Relaxed point defects in CuSCaSrScO3 (P4/nmm)

Each is one defect in a periodic cell, named by the atoms that it adds and removes. Nearby atoms may have rearranged, and its site needn't be the most stable one. Unless it was free, the lattice is the bulk crystal's, which may come from another functional.

One Ca vacancy (Ca15Cu16O48S16Sc16Sr16, charge -2), relaxed in r2SCAN:
127
Lattice="7.9898 7.9898 0 -7.9898 7.9898 0 0 0 14.9565" pbc="T T T"
Cu -0.997 4.933 -0.001
Cu 2.995 4.933 -0.001
Cu -4.995 5.054 -0.001
Cu 0.999 6.931 0.001
Cu -1.057 8.988 0.006
Cu 3.054 8.988 0.007
Cu 0.999 11.047 0.001
S 1 0.999 1.364
S -2.995 4.994 1.366
S 0.999 4.958 1.361
S -3.032 8.989 1.359
S 0.999 8.988 1.352
S 5.03 8.989 1.36
S -2.994 12.983 1.367
S 0.999 13.019 1.36
Ca -0.976 2.974 2.688
Ca -5.015 7.013 2.689
Ca -0.994 6.994 2.675
Ca 2.994 6.994 2.674
Ca 7.014 7.013 2.688
Ca -5.014 10.964 2.689
Ca -0.994 10.983 2.675
Ca 2.994 10.983 2.675
O -0.991 0.999 4.09
O 0.999 2.988 4.089
O -0.995 4.995 4.054
O 2.994 4.995 4.05
O -6.991 6.999 4.09
O -2.994 6.994 4.052
O 1 6.991 4.07
O 4.993 6.993 4.054
O -4.999 8.989 4.093
O -0.996 8.988 4.06
O 2.995 8.988 4.062
O -2.994 10.984 4.055
O 1 10.986 4.068
O 4.993 10.984 4.055
O -0.995 12.983 4.055
O 2.994 12.982 4.051
Sc -2.996 4.994 4.358
Sc 1 4.99 4.379
Sc 4.994 4.994 4.358
Sc -2.995 8.988 4.378
Sc 0.999 8.989 4.38
Sc 4.995 8.988 4.378
Sc 1 12.986 4.379
Sc 0.999 0.999 4.46
Sr -1.02 3.021 6.171
Sr 3.02 3.025 6.17
Sr -4.969 6.965 6.171
Sr -1.003 6.995 6.159
Sr 3.003 6.99 6.16
Sr 6.969 6.97 6.172
Sr -0.997 10.981 6.159
Sr 2.997 10.985 6.159
O -2.997 4.994 6.378
O 1.001 5.011 6.396
O -2.976 8.989 6.394
O 1 8.987 6.406
O 4.976 8.99 6.395
O -2.995 12.981 6.378
O 1.001 12.967 6.396
O 1 1 6.478
O -1.147 3.146 8.54
O -4.84 6.848 8.542
O -4.841 11.126 8.541
O -1.148 14.83 8.54
O -0.977 7.005 8.573
O 2.979 7.009 8.574
O -0.978 10.972 8.574
O 2.979 10.969 8.574
Sr -2.992 4.994 8.823
Sr 0.997 5.004 8.828
Sr -2.985 8.99 8.826
Sr 1 8.988 8.837
Sr 4.983 8.99 8.825
Sr -2.994 12.981 8.823
Sr 0.998 12.978 8.826
Sr -6.988 8.985 9.004
Sc -0.996 2.995 10.573
O 1.001 3.141 10.576
Sc -4.993 6.993 10.575
Sc -1.002 6.986 10.604
Sc 3.002 6.986 10.606
O -4.845 8.989 10.583
O 6.846 8.988 10.576
Sc -4.992 10.984 10.575
Sc -1.002 10.99 10.606
Sc 3.003 10.99 10.605
O 1 14.834 10.579
Sc -0.996 14.981 10.573
O 1 6.992 10.935
O -0.997 8.988 10.934
O 2.998 8.988 10.935
O 1.001 10.985 10.933
O -3.007 3.015 10.958
O -4.973 4.982 10.956
O -1.015 5.005 10.959
O 3.016 5.005 10.957
O -2.983 6.97 10.957
O 4.983 6.972 10.957
O -2.982 11.006 10.959
O -1.015 12.971 10.959
Ca 1 4.953 12.244
Ca -3.035 8.989 12.245
Ca 5.036 8.988 12.245
Ca 1 13.022 12.245
Ca -2.994 4.993 12.294
Ca 1.001 8.989 12.305
Ca -2.995 12.983 12.294
S -1.001 2.997 13.578
S 2.999 2.998 13.578
S -4.99 6.989 13.579
S 6.989 6.99 13.578
S -0.997 6.99 13.667
S 2.997 6.99 13.667
S -0.997 10.987 13.667
S 2.996 10.987 13.667
Cu 0.999 2.917 14.844
Cu -6.991 7.07 14.844
Cu -0.925 0.999 14.857
Cu -2.94 2.995 14.946
Cu -3.053 6.992 14.947
Cu 5.05 6.992 14.947
Cu -5.067 8.989 14.857
Cu -3.053 10.985 14.946
Cu -0.997 13.043 14.955

One Cu vacancy (Ca16Cu15O48S16Sc16Sr16, charge -1), relaxed in r2SCAN:
127
Lattice="7.9898 7.9898 0 -7.9898 7.9898 0 0 0 14.9565" pbc="T T T"
Cu -0.994 4.991 0.007
Cu 3.001 5.013 0.002
Cu -0.974 8.987 0.01
Cu 2.992 8.99 0.005
Cu 6.952 8.988 0.011
Cu -0.994 12.985 0.007
Cu 3.002 12.969 0.003
S 0.926 1 1.349
S -2.987 4.983 1.344
S 0.996 5.005 1.343
S 5.003 5.002 1.342
S 0.995 12.972 1.342
S -2.929 8.986 1.355
S 1.018 8.988 1.362
S 4.967 8.988 1.362
Ca -4.994 7.024 2.625
Ca -4.993 10.952 2.625
Ca -0.997 2.982 2.677
Ca -1.002 7.007 2.676
Ca 2.996 6.992 2.685
Ca 6.993 7.005 2.676
Ca -1 10.971 2.677
Ca 2.996 10.986 2.685
O 0.999 2.995 4.048
O -4.993 4.999 4.041
O 2.996 4.99 4.039
O -6.993 6.993 4.047
O -2.995 6.993 4.049
O -4.994 8.987 4.025
O -2.997 10.984 4.047
O -0.998 4.994 4.065
O 1 6.992 4.071
O 4.991 6.992 4.071
O -0.993 8.99 4.113
O 2.996 8.988 4.068
O 6.985 8.99 4.11
O 1.003 10.985 4.072
O 4.989 10.986 4.071
O -0.999 12.982 4.065
Sc -2.999 4.998 4.367
Sc 1.002 4.99 4.366
Sc -6.988 8.989 4.358
Sc -3 8.988 4.359
Sc 1.004 8.989 4.393
Sc 4.988 8.989 4.393
Sc -2.999 12.979 4.366
Sc 1.002 12.988 4.366
Sr -0.992 3.002 6.132
Sr -4.994 7.006 6.133
Sr -1.005 6.987 6.132
Sr 2.996 6.991 6.136
Sr -4.993 10.971 6.134
Sr -1.005 10.991 6.132
Sr 2.996 10.987 6.137
Sr -0.992 14.976 6.132
O -3.004 5.004 6.399
O 1.007 4.985 6.398
O -6.965 8.987 6.391
O -3.024 8.99 6.393
O 1.009 8.989 6.411
O 4.984 8.99 6.411
O -3.005 12.971 6.398
O 1.007 12.995 6.398
O 2.997 7.001 8.542
O 2.995 10.975 8.542
O -0.985 2.987 8.557
O -4.992 7.018 8.561
O -1.009 6.999 8.556
O -4.995 10.957 8.562
O -1.008 10.978 8.556
O -0.989 14.987 8.557
Sr -2.991 5.001 8.821
Sr 0.994 4.986 8.821
Sr -6.976 8.988 8.818
Sr -3.011 8.987 8.819
Sr 0.998 8.989 8.814
Sr 4.995 8.987 8.815
Sr -2.991 12.976 8.821
Sr 0.994 12.989 8.821
Sc -0.994 2.993 10.588
Sc -4.993 6.995 10.594
Sc -1.002 6.994 10.587
Sc 2.997 6.996 10.56
Sc -4.993 10.982 10.596
Sc -1.002 10.983 10.587
Sc 2.996 10.981 10.559
Sc -0.994 14.983 10.588
O 2.995 4.999 10.842
O 2.996 12.978 10.842
O -0.996 0.998 10.912
O -2.997 2.996 10.884
O 1.001 2.996 10.91
O -0.997 4.994 10.888
O -6.988 6.991 10.907
O -2.997 6.989 10.907
O 1 6.995 10.885
O 4.993 6.991 10.886
O -4.991 8.988 10.932
O -1.003 8.988 10.912
O 2.997 8.988 10.883
O -2.997 10.988 10.907
O 1 10.982 10.886
O -0.997 12.983 10.889
Ca -3.011 4.997 12.279
Ca 1.016 4.991 12.279
Ca 4.978 4.99 12.279
Ca -6.958 8.989 12.328
Ca -3.026 8.987 12.327
Ca 1.002 8.988 12.268
Ca 4.99 8.988 12.267
Ca 1.016 12.986 12.279
S -1.011 3.002 13.61
S 3.003 3.061 13.616
S -4.992 6.928 13.612
S -0.986 6.984 13.61
S 2.996 7.013 13.598
S 6.978 6.985 13.61
S -0.983 10.991 13.61
S 2.997 10.967 13.598
Cu 1.004 6.997 14.948
Cu 4.988 6.994 14.949
Cu 1.005 10.98 14.949
Cu 4.989 10.981 14.949
Cu 1.037 2.946 14.95
Cu -6.955 7.045 14.95
Cu -3.03 7.044 14.951
Cu -3.02 10.923 14.951

One Sc vacancy (Ca16Cu16O48S16Sc15Sr16, charge -3), loosely relaxed in r2SCAN:
127
Lattice="7.9898 7.9898 0 -7.9898 7.9898 0 0 0 14.9565" pbc="T T T"
Cu -2.971 3.001 0.005
Cu -4.99 5.02 0.021
Cu -1.003 4.965 0.021
Cu 3 4.965 0.021
Cu -3.021 6.986 0.005
Cu 5.017 6.985 0.006
Cu -4.979 8.987 0
Cu -1.012 8.988 -0.001
Cu 3.009 8.987 -0.001
Cu 6.976 8.988 0
Cu -3.023 10.991 0.006
Cu -1.004 13.01 0.021
S 0.999 0.998 1.27
S -2.996 4.994 1.297
S 0.999 4.981 1.304
S 4.993 4.993 1.298
S -3.007 8.988 1.306
S 0.999 8.988 1.274
S 5.004 8.989 1.306
S 0.998 12.995 1.304
Ca -1.01 6.977 2.687
Ca 3.008 6.978 2.687
Ca -1.01 10.998 2.687
Ca 3.009 10.998 2.687
Ca -0.848 2.848 2.835
Ca -5.142 7.138 2.836
Ca 7.14 7.14 2.836
Ca -5.142 10.835 2.836
O -0.997 5.016 4.025
O 2.995 5.026 4.032
O -2.962 6.992 4.032
O 0.994 7.009 3.994
O 4.97 6.992 4.029
O -0.979 8.992 3.991
O 2.977 8.984 3.993
O -2.972 10.985 4.029
O 1.003 10.967 3.992
O 4.961 10.984 4.029
O -0.996 12.952 4.028
O 2.996 12.96 4.028
O 1.002 3.053 4.168
O -4.935 8.986 4.169
O 6.934 8.992 4.171
O 0.997 14.923 4.169
Sc -2.995 4.993 4.378
Sc 0.998 5.009 4.4
Sc 4.995 4.994 4.378
Sc -2.979 8.988 4.4
Sc 0.999 8.989 4.381
Sc 4.978 8.988 4.4
Sc 0.999 12.967 4.4
Sr -0.749 2.752 6.059
Sr -1.046 6.943 6.125
Sr 3.045 6.946 6.123
Sr -5.239 7.239 6.056
Sr 7.235 7.237 6.056
Sr -5.24 10.736 6.058
Sr -1.044 11.034 6.125
Sr 3.043 11.031 6.125
O -2.993 4.989 6.387
O 4.993 4.991 6.387
O 0.999 5.073 6.425
O -2.911 8.992 6.425
O 0.997 8.988 6.401
O 4.914 8.991 6.425
O 1.001 12.906 6.425
O -6.992 8.985 6.684
O 3.007 6.978 8.55
O -1.003 2.997 8.569
O -4.99 6.987 8.568
O -1.008 6.981 8.551
O -4.988 10.989 8.568
O -1.008 10.996 8.551
O 3.009 10.998 8.551
O -0.999 14.978 8.568
Sr -2.993 4.993 8.741
Sr 4.997 4.995 8.741
Sr 0.998 4.962 8.792
Sr -3.026 8.987 8.792
Sr 1 8.99 8.779
Sr 5.022 8.986 8.793
Sr 0.998 13.01 8.792
Sr 1.002 1 8.969
Sc -1.004 3.002 10.577
Sc -4.986 6.985 10.576
Sc -1 6.988 10.564
Sc 2.999 6.989 10.562
Sc 6.985 6.984 10.576
Sc -4.987 10.991 10.576
Sc -0.999 10.988 10.563
Sc 2.999 10.988 10.563
O 0.999 2.999 10.909
O -0.996 4.997 10.902
O 2.994 4.997 10.9
O -2.992 6.993 10.904
O 0.999 6.993 10.883
O 4.99 6.993 10.903
O -4.989 8.988 10.907
O -0.995 8.988 10.881
O 2.993 8.988 10.881
O 6.988 8.988 10.907
O -2.991 10.983 10.903
O 1 10.983 10.885
O 4.991 10.983 10.904
O -0.996 12.98 10.903
O 2.995 12.979 10.901
O 1 14.977 10.907
Ca 0.999 0.998 12.299
Ca -2.996 4.993 12.269
Ca 0.999 4.997 12.268
Ca 4.994 4.993 12.268
Ca -2.991 8.988 12.268
Ca 0.999 8.988 12.259
Ca 4.99 8.988 12.268
Ca 1 12.979 12.269
S -0.994 2.991 13.566
S 2.992 2.991 13.565
S -4.998 6.995 13.566
S -1.002 6.989 13.582
S 3 6.988 13.581
S 6.995 6.996 13.566
S -1.003 10.988 13.582
S 3 10.987 13.581
Cu 0.999 3.005 14.938
Cu 1 6.978 14.937
Cu 0.999 10.998 14.937
Cu 0.998 14.969 14.937

One interstitial O atom (Ca16Cu16O49S16Sc16Sr16, charge -2), relaxed in r2SCAN:
129
Lattice="7.9898 7.9898 0 -7.9898 7.9898 0 0 0 14.9565" pbc="T T T"
Cu -0.953 0.999 0.01
Cu 2.996 4.946 0.001
Cu -4.993 5.04 0
Cu -0.998 4.993 0.007
Cu -4.995 8.99 0.006
Cu -1.046 8.988 0.01
Cu 2.996 8.986 0.006
Cu -0.999 12.984 0.007
S -3 5.009 1.33
S 1.003 4.978 1.331
S 0.994 8.988 1.308
S 4.998 8.989 1.309
S -3.001 12.968 1.331
S 1.003 13 1.33
S -6.955 8.989 1.367
S -3.034 8.989 1.365
Ca -1 3.008 2.664
Ca -0.998 6.98 2.663
Ca 2.996 6.964 2.664
Ca -0.998 10.997 2.664
Ca 2.996 11.013 2.664
Ca -1 14.97 2.664
Ca -4.994 7.045 2.767
Ca -4.993 10.934 2.768
O -0.961 8.988 3.857
O 6.953 8.989 3.857
O -4.994 5.005 4.013
O -0.999 4.994 4.024
O 2.996 4.986 4.017
O 1.013 6.982 4.045
O 4.979 6.983 4.043
O 2.996 8.988 3.961
O 1.014 10.995 4.042
O 4.977 10.995 4.047
O -0.999 12.983 4.023
O 0.975 2.987 4.052
O -2.973 7.002 4.055
O -2.973 10.977 4.056
O 0.975 14.991 4.06
O -4.994 8.989 4.217
Sc 1.006 8.989 4.323
Sc 4.986 8.989 4.324
Sc 0.924 1 4.431
Sc -2.999 5.009 4.382
Sc 1.001 4.978 4.384
Sc -2.922 8.989 4.431
Sc -2.998 12.969 4.384
Sc 1.001 12.998 4.382
Sr -1.072 3.003 6.143
Sr -0.925 6.986 6.144
Sr 2.998 7.006 6.141
Sr 6.915 6.989 6.143
Sr -0.923 10.993 6.143
Sr 2.991 10.97 6.142
O 0.382 1.004 6.339
Sr -4.989 6.994 6.28
O -2.378 8.991 6.338
Sr -4.997 10.975 6.278
O -2.981 4.947 6.391
O 0.976 5.043 6.392
O 5.017 5.047 6.392
O 1.08 8.988 6.362
O 4.911 8.988 6.363
O 0.981 12.931 6.391
O -4.992 8.985 7.479
O -1.058 3.014 8.561
O 2.998 3.615 8.613
O -5 6.37 8.616
O -0.946 6.976 8.562
O 6.95 6.971 8.561
O 2.993 7.07 8.589
O 3 10.905 8.59
O -0.951 11.002 8.562
Sr -6.986 8.984 8.675
Sr -2.997 8.987 8.675
Sr -2.993 4.92 8.809
Sr 0.995 5.068 8.809
Sr 4.998 5.07 8.809
Sr 1.013 8.99 8.811
Sr 4.979 8.988 8.811
Sr 0.992 12.906 8.809
Sc 2.996 3.069 10.519
Sc -4.994 6.916 10.522
Sc -0.985 2.993 10.569
Sc -1.014 6.993 10.57
Sc 2.997 6.998 10.628
Sc -1.014 10.982 10.571
Sc 2.996 10.978 10.63
Sc -0.983 14.983 10.57
O -4.994 8.988 10.736
O -0.988 0.998 10.936
O 1.008 3.02 10.896
O -0.999 4.993 10.926
O -3.006 6.967 10.897
O 0.99 7.005 10.91
O 5.003 7.005 10.908
O -1.009 8.988 10.938
O -3.006 11.008 10.899
O 0.99 10.97 10.911
O 5.002 10.97 10.913
O -0.999 12.983 10.925
O 1.009 14.957 10.903
O 2.996 8.988 10.987
O 2.996 5.03 11.094
O 2.997 12.946 11.097
Ca -6.937 8.989 12.187
Ca -3.051 8.988 12.186
Ca -2.984 4.992 12.29
Ca 0.988 4.993 12.289
Ca 0.972 8.987 12.289
Ca 5.021 8.988 12.288
Ca -2.986 12.983 12.288
Ca 0.988 12.982 12.29
S -0.98 2.993 13.623
S -4.993 7.029 13.592
S -1.017 6.993 13.623
S 2.997 6.987 13.644
S -4.994 10.948 13.591
S -1.018 10.983 13.624
S 2.996 10.987 13.646
S -0.982 14.984 13.623
Cu -2.98 3.011 14.947
Cu 0.984 6.975 14.947
Cu 5.009 6.976 14.948
Cu 0.982 11.001 14.947
Cu 1.028 2.966 14.951
Cu -6.963 7.023 14.95
Cu -3.025 7.022 14.951
Cu -3.026 10.956 14.951

One interstitial S atom (Ca16Cu16O48S17Sc16Sr16, charge -2), relaxed in r2SCAN:
129
Lattice="7.9898 7.9898 0 -7.9898 7.9898 0 0 0 14.9565" pbc="T T T"
Cu -2.929 3 0
Cu 2.996 4.931 0.005
Cu -0.998 4.993 0.027
Cu -4.993 5.056 0.005
Cu 0.931 6.987 0
Cu 5.061 6.988 0.001
Cu -4.994 8.99 0.005
Cu 0.931 10.989 0.001
Cu -0.999 12.984 0.028
S 1.002 4.941 1.327
S -2.998 5.046 1.327
S -6.988 8.989 1.295
S -2.999 8.989 1.294
S 0.978 8.988 1.296
S 5.015 8.989 1.297
S -3 12.931 1.327
S 1.003 13.036 1.327
Ca 2.996 7.015 2.62
Ca 2.996 10.962 2.62
Ca -0.868 2.924 2.699
Ca -1.128 7.063 2.698
Ca -1.128 10.914 2.698
Ca -0.87 15.053 2.698
Ca -4.993 7.044 2.751
Ca -4.995 10.935 2.752
O -4.993 8.989 3.783
O -2.945 2.97 3.907
O 0.948 7.017 3.907
O 5.043 7.018 3.906
O 0.947 10.96 3.906
O -0.912 0.998 3.961
O -0.998 4.994 4.006
O 2.996 5.096 4.012
O -1.086 8.989 3.96
O 2.996 8.989 3.991
O 2.996 12.882 4.012
O -0.999 12.984 4.006
O 1.05 3.007 4.256
Sc -2.98 4.938 4.321
Sc 0.983 5.049 4.322
Sc 5.009 5.05 4.322
O -6.938 6.98 4.254
O -3.049 6.981 4.254
Sc 0.945 8.989 4.271
Sc 5.047 8.989 4.272
O -3.049 10.998 4.255
Sc 0.983 12.927 4.321
Sc -6.869 8.988 4.741
Sc -3.118 8.99 4.741
Sr -1.099 2.994 6.132
Sr -0.898 6.991 6.132
Sr 6.896 6.989 6.131
Sr 2.993 7.141 6.121
Sr 3.001 10.835 6.121
Sr -0.903 10.987 6.132
Sr 2.998 3.648 6.225
Sr -4.995 6.344 6.225
O 1.122 8.993 6.314
O 4.872 8.981 6.315
O -3.032 4.75 6.36
O 1.035 5.238 6.361
O 4.955 5.245 6.36
O 1.038 12.732 6.359
O 0.088 0.999 6.509
O -2.085 8.992 6.509
S -4.994 8.986 6.733
O -0.991 3.106 8.582
O 2.995 3.634 8.602
O -4.993 6.354 8.602
O -1.007 6.881 8.583
O 3 7.16 8.588
O 2.991 10.818 8.589
O -1.003 11.096 8.583
O -0.997 14.872 8.583
Sr 0.875 0.995 8.69
Sr -2.872 8.993 8.689
Sr -2.947 4.893 8.816
Sr 0.95 5.093 8.817
Sr 5.046 5.082 8.815
Sr 1.015 8.983 8.778
Sr 4.976 8.998 8.778
Sr 0.945 12.894 8.816
Sc 2.996 3.083 10.499
Sc -4.994 6.905 10.5
Sc -0.974 3.009 10.591
Sc -1.023 6.978 10.592
Sc 2.996 7.019 10.616
O -4.992 8.989 10.606
Sc -1.024 10.999 10.592
Sc 2.997 10.958 10.616
Sc -0.974 14.968 10.592
O -0.953 0.999 10.864
O 1.018 3.028 10.91
O -3.016 6.957 10.91
O 0.985 7.024 10.882
O 5.006 7.021 10.878
O -1.048 8.989 10.865
O -3.017 11.02 10.913
O 0.986 10.953 10.878
O 5.007 10.956 10.884
O 1.018 14.949 10.913
O -0.998 4.994 10.962
O -0.997 12.983 10.964
O 2.995 5.051 11.071
O 2.997 8.988 11.067
O 2.995 12.926 11.07
Ca -6.92 8.989 12.172
Ca -3.068 8.988 12.172
Ca -3.001 4.984 12.296
Ca 1.003 5.003 12.296
Ca 4.988 5.004 12.296
Ca 0.959 8.988 12.284
Ca 5.034 8.988 12.284
Ca 1.004 12.973 12.297
S -4.994 7.045 13.548
S -4.994 10.933 13.547
S -0.99 2.996 13.591
S -1.007 6.991 13.592
S -1.008 10.986 13.592
S -0.991 14.981 13.592
S 2.997 6.967 13.677
S 2.996 11.01 13.677
Cu -0.929 0.999 14.938
Cu 1.049 2.986 14.902
Cu -6.94 7.002 14.901
Cu -3.048 7.001 14.902
Cu -1.068 8.988 14.936
Cu 2.997 8.988 14.941
Cu -3.049 10.976 14.901

One interstitial Sr atom (Ca16Cu16O48S16Sc16Sr17, charge +2), relaxed in r2SCAN:
129
Lattice="7.9898 7.9898 0 -7.9898 7.9898 0 0 0 14.9565" pbc="T T T"
Cu -0.931 0.999 0.002
Cu 2.995 4.929 0.002
Cu -0.998 4.992 0.007
Cu -4.994 5.057 0.002
Cu -4.993 8.989 0.005
Cu -1.066 8.988 0.002
Cu 2.998 8.989 0.009
Cu -1.001 12.983 0.007
S 1.013 4.949 1.303
S -3.011 5.037 1.303
S 0.963 8.988 1.307
S 5.03 8.989 1.308
S -3.012 12.94 1.303
S 1.013 13.027 1.302
S -6.894 8.988 1.439
S -3.092 8.988 1.438
Ca 2.996 3.119 2.601
Ca -4.994 6.867 2.601
Ca 2.995 7.041 2.623
Ca 2.996 10.936 2.623
Ca -0.917 2.936 2.669
Ca -1.08 7.051 2.668
Ca -1.08 10.925 2.668
Ca -0.917 15.041 2.669
O -2.943 2.962 3.933
O -0.999 4.993 3.928
O 0.945 7.025 3.934
O 5.046 7.026 3.931
O 0.946 10.951 3.931
O -0.999 12.983 3.928
O 2.996 5.115 3.997
O 2.997 12.862 3.997
O -0.945 0.999 4.094
O 1.116 2.997 4.1
O -6.873 6.99 4.1
O -3.113 6.99 4.1
O -1.053 8.988 4.092
O 2.996 8.988 4.078
O -3.114 10.987 4.1
Sc -2.957 4.929 4.272
Sc 0.96 5.057 4.272
Sc 5.032 5.058 4.271
Sc 0.97 8.989 4.332
Sc 5.021 8.988 4.333
Sc 0.96 12.919 4.272
Sc -6.958 8.988 4.568
Sc -3.03 8.988 4.568
O -4.994 8.988 5.018
Sr 2.995 3.531 5.933
Sr -4.992 6.456 5.933
Sr 2.999 7.083 6.114
Sr 2.996 10.894 6.114
Sr -1.071 2.96 6.189
Sr -0.927 7.028 6.189
Sr 6.914 7.027 6.189
Sr -0.921 10.948 6.189
O -2.994 4.838 6.315
O 0.997 5.15 6.315
O 4.997 5.146 6.314
O 0.997 12.831 6.314
O 1.019 8.986 6.378
O 4.973 8.99 6.378
O 0.655 0.997 6.587
O -2.652 8.989 6.587
Sr -4.994 8.988 7.477
O 2.998 3.342 8.367
O -4.993 6.645 8.366
O -1.156 2.997 8.639
O -0.843 6.99 8.639
O 2.992 7.012 8.576
O 6.838 6.989 8.639
O -0.848 10.989 8.639
O 2.998 10.966 8.576
Sr -3.031 4.921 8.765
Sr 1.033 5.065 8.765
Sr 4.957 5.072 8.764
Sr 1.089 8.991 8.839
Sr 4.901 8.986 8.839
Sr 1.035 12.906 8.765
Sr 0.463 1 9.021
Sr -2.461 8.987 9.022
O -4.998 8.988 9.933
Sc -4.993 7.024 10.384
Sc -4.994 10.953 10.385
Sc 2.996 6.964 10.62
Sc 2.996 11.014 10.62
Sc -1.063 3.035 10.681
Sc -0.936 6.952 10.682
Sc 6.926 6.952 10.681
Sc -0.935 11.025 10.682
O 0.998 2.88 10.855
O 2.997 4.94 10.862
O -4.991 5.048 10.862
O -6.992 7.107 10.853
O -2.996 7.112 10.855
O 2.993 8.989 10.88
O -2.996 10.865 10.854
O -3.031 3.047 11.022
O -1.002 4.994 11.021
O 1.032 6.936 11.022
O 4.958 6.94 11.022
O -0.874 8.989 10.955
O 6.87 8.989 10.956
O 1.033 11.041 11.022
O -1.002 12.983 11.023
Ca 1.059 4.912 12.284
Ca -3.057 5.074 12.285
Ca 1.05 8.988 12.332
Ca 4.943 8.989 12.33
Ca -3.058 12.903 12.285
Ca 1.06 13.064 12.284
Ca 0.875 0.998 12.352
Ca -2.871 8.988 12.354
S -4.994 7.092 13.51
S -4.993 10.885 13.511
S -0.954 2.983 13.649
S -1.044 7.003 13.649
S -1.043 10.972 13.649
S 2.997 11.022 13.65
S -0.954 14.995 13.649
S 2.995 6.955 13.65
Cu 1.065 2.94 14.947
Cu -2.977 3.008 14.949
Cu -6.925 7.046 14.947
Cu -3.063 7.044 14.947
Cu 0.979 6.976 14.949
Cu 5.012 6.978 14.949
Cu -3.061 10.932 14.948
Cu 0.98 10.999 14.949

One interstitial Ca atom (Ca17Cu16O48S16Sc16Sr16, charge +2), relaxed in r2SCAN:
129
Lattice="7.9898 7.9898 0 -7.9898 7.9898 0 0 0 14.9565" pbc="T T T"
S -2.996 5.014 1.316
S 0.997 4.972 1.315
S 0.968 8.988 1.303
S 5.024 8.99 1.303
S -2.997 12.962 1.314
S 0.999 13.003 1.315
S -6.902 8.989 1.429
S -3.086 8.989 1.429
Ca 2.996 3.14 2.556
Ca -4.994 6.845 2.554
Ca 2.996 7.044 2.624
Ca 2.996 10.933 2.624
Ca -0.933 2.945 2.653
Ca -1.063 7.045 2.652
Ca -1.065 10.934 2.653
Ca -0.934 15.035 2.652
O -2.939 2.966 3.955
O -0.999 5 3.971
O 2.996 5.11 3.994
O 0.949 7.024 3.953
O 5.043 7.024 3.951
O 0.941 10.955 3.953
O 2.996 12.86 3.998
O -0.999 12.989 3.969
O -0.947 0.995 4.084
O 1.119 2.999 4.074
O -6.861 6.99 4.074
O -3.126 6.99 4.073
O -1.052 8.986 4.084
O 2.996 8.993 4.07
O -3.117 10.989 4.075
Sc -2.963 4.937 4.271
Sc 0.965 5.053 4.269
Sc 5.027 5.053 4.269
Sc 0.971 8.99 4.334
Sc 5.02 8.99 4.334
Sc 0.965 12.926 4.27
Sc -6.957 8.989 4.524
Sc -3.031 8.988 4.524
O -4.994 8.997 4.996
Sr 2.997 3.528 5.936
Sr -4.995 6.464 5.934
Sr 2.994 7.082 6.112
Sr 2.999 10.895 6.112
Sr -1.059 2.968 6.161
Sr -0.94 7.019 6.161
Sr 6.935 7.018 6.161
Sr -0.94 10.958 6.162
O -3.021 4.884 6.325
O 1.023 5.107 6.324
O 4.97 5.11 6.323
O 1.023 12.87 6.324
O 1.009 8.991 6.372
O 4.983 8.986 6.372
O 0.712 1.001 6.557
O -2.71 8.984 6.557
Ca -4.994 8.987 7.233
O -5 7.057 8.378
O -4.987 10.918 8.378
O -1.111 3.036 8.605
O -0.885 6.951 8.606
O 2.996 7.028 8.554
O 6.878 6.953 8.607
O -0.887 11.025 8.606
O 2.997 10.952 8.552
Sr -2.963 4.952 8.789
Sr 0.968 5.034 8.788
Sr 5.027 5.032 8.788
Sr 1.092 8.988 8.824
Sr 4.9 8.993 8.824
Sr 0.964 12.945 8.788
Sr 0.551 0.997 8.967
Sr -2.548 8.988 8.967
Sc -4.994 7.04 10.42
Sc -4.993 10.937 10.421
Sc 2.997 6.964 10.584
Sc 2.996 11.013 10.583
Sc -1.051 3.026 10.656
Sc -0.946 6.961 10.658
Sc 6.938 6.961 10.659
Sc -0.945 11.016 10.658
O 0.989 2.948 10.799
O 2.998 4.935 10.791
O -4.994 5.052 10.79
O -7.002 7.039 10.801
O -2.986 7.039 10.798
O -2.985 10.937 10.802
O -4.994 8.988 10.879
O -0.912 8.988 10.882
O 2.996 8.988 10.861
O 6.905 8.988 10.882
O -3.027 3.044 10.981
O -0.999 4.993 10.983
O 1.03 6.943 10.981
O 4.963 6.944 10.982
O 1.03 11.034 10.981
O -0.999 12.983 10.985
Ca 1.048 4.93 12.27
Ca -3.046 5.057 12.27
Ca -6.951 8.988 12.265
Ca -3.037 8.987 12.266
Ca 1.035 8.988 12.301
Ca 4.957 8.989 12.301
Ca -3.045 12.92 12.271
Ca 1.048 13.047 12.271
S -0.962 2.981 13.614
S -4.994 6.995 13.591
S -1.036 7.006 13.615
S 2.995 6.979 13.613
S -4.994 10.979 13.59
S -1.035 10.971 13.616
S 2.997 10.995 13.612
S -0.963 14.996 13.617
Cu -0.935 0.999 14.944
Cu 1.001 2.932 14.947
Cu -2.982 3.008 14.935
Cu -0.999 4.993 14.945
Cu 0.985 6.979 14.935
Cu 5.005 6.98 14.935
Cu -6.988 7.055 14.947
Cu -2.999 7.055 14.947
Cu -4.994 8.988 14.931
Cu -1.062 8.988 14.944
Cu 2.996 8.987 14.95
Cu -2.999 10.921 14.947
Cu 0.986 10.996 14.935
Cu -0.999 12.984 14.946
Cu 2.997 12.968 14.95
Cu 2.994 5.002 14.95
